Relaxed crystal structures

MnP4 (Cc), relaxed in r2SCAN:
{"group": "Cc", "cell": {"a": 5.096, "b": 10.503, "c": 10.859, "beta": 93.82}, "sites": [["Mn", "4a", 0, 0.1, 0], ["Mn", "4a", 0.2184, 0.2278, 0.2217], ["P", "4a", 0.0186, 0.1156, 0.7875], ["P", "4a", 0.0303, 0.4183, 0.7624], ["P", "4a", 0.1873, 0.4498, 0.9573], ["P", "4a", 0.1951, 0.2467, 0.4405], ["P", "4a", 0.2885, 0.0555, 0.5215], ["P", "4a", 0.3033, 0.2533, 0.021], ["P", "4a", 0.4135, 0.1199, 0.7113], ["P", "4a", 0.425, 0.4276, 0.6966]]}

Cs3BP2 (C2/c), relaxed in r2SCAN:
{"group": "C2/c", "cell": {"a": 9.868, "b": 9.728, "c": 9.917, "beta": 109.86}, "sites": [["Cs", "4e", 0, 0.1577, 0.25], ["Cs", "8f", 0.2048, 0.4488, 0.9804], ["B", "4e", 0, 0.7875, 0.25], ["P", "8f", 0.1175, 0.2148, 0.6489]]}

K2P3 (Fddd), relaxed in r2SCAN:
{"group": "Fddd", "origin": 2, "cell": {"a": 8.338, "b": 14.8, "c": 18.674}, "sites": [["K", "16g", 0.125, 0.125, 0.2504], ["K", "16g", 0.125, 0.125, 0.4886], ["P", "16f", 0.125, 0.4797, 0.125], ["P", "32h", 0.0995, 0.3021, 0.877]]}

Cu4SiP8 (I41/a), relaxed in r2SCAN:
{"group": "I4_1/a", "origin": 2, "cell": {"a": 12.182, "c": 5.7}, "sites": [["Cu", "16f", 0.0121, 0.0481, 0.6893], ["Si", "4a", 0, 0.25, 0.125], ["P", "16f", 0.0886, 0.1356, 0.3715], ["P", "16f", 0.1536, 0.4776, 0.1041]]}

K2NaBP2 (C2/m), relaxed in r2SCAN:
{"group": "C2/m", "cell": {"a": 12.548, "b": 4.982, "c": 12.089, "beta": 120.6}, "sites": [["K", "4i", 0.3234, 0, 0.4085], ["K", "4i", 0.4841, 0, 0.8225], ["Na", "4i", 0.2029, 0, 0.8672], ["B", "2a", 0, 0, 0], ["B", "2c", 0, 0, 0.5], ["P", "4i", 0.0312, 0, 0.3725], ["P", "4i", 0.1639, 0, 0.0881]]}

K3BP2 (C2/c), relaxed in r2SCAN:
{"group": "C2/c", "cell": {"a": 9.336, "b": 8.862, "c": 9.02, "beta": 111.29}, "sites": [["K", "4e", 0, 0.1513, 0.25], ["K", "8f", 0.2048, 0.4492, 0.9823], ["B", "4e", 0, 0.7822, 0.25], ["P", "8f", 0.1278, 0.2221, 0.6454]]}
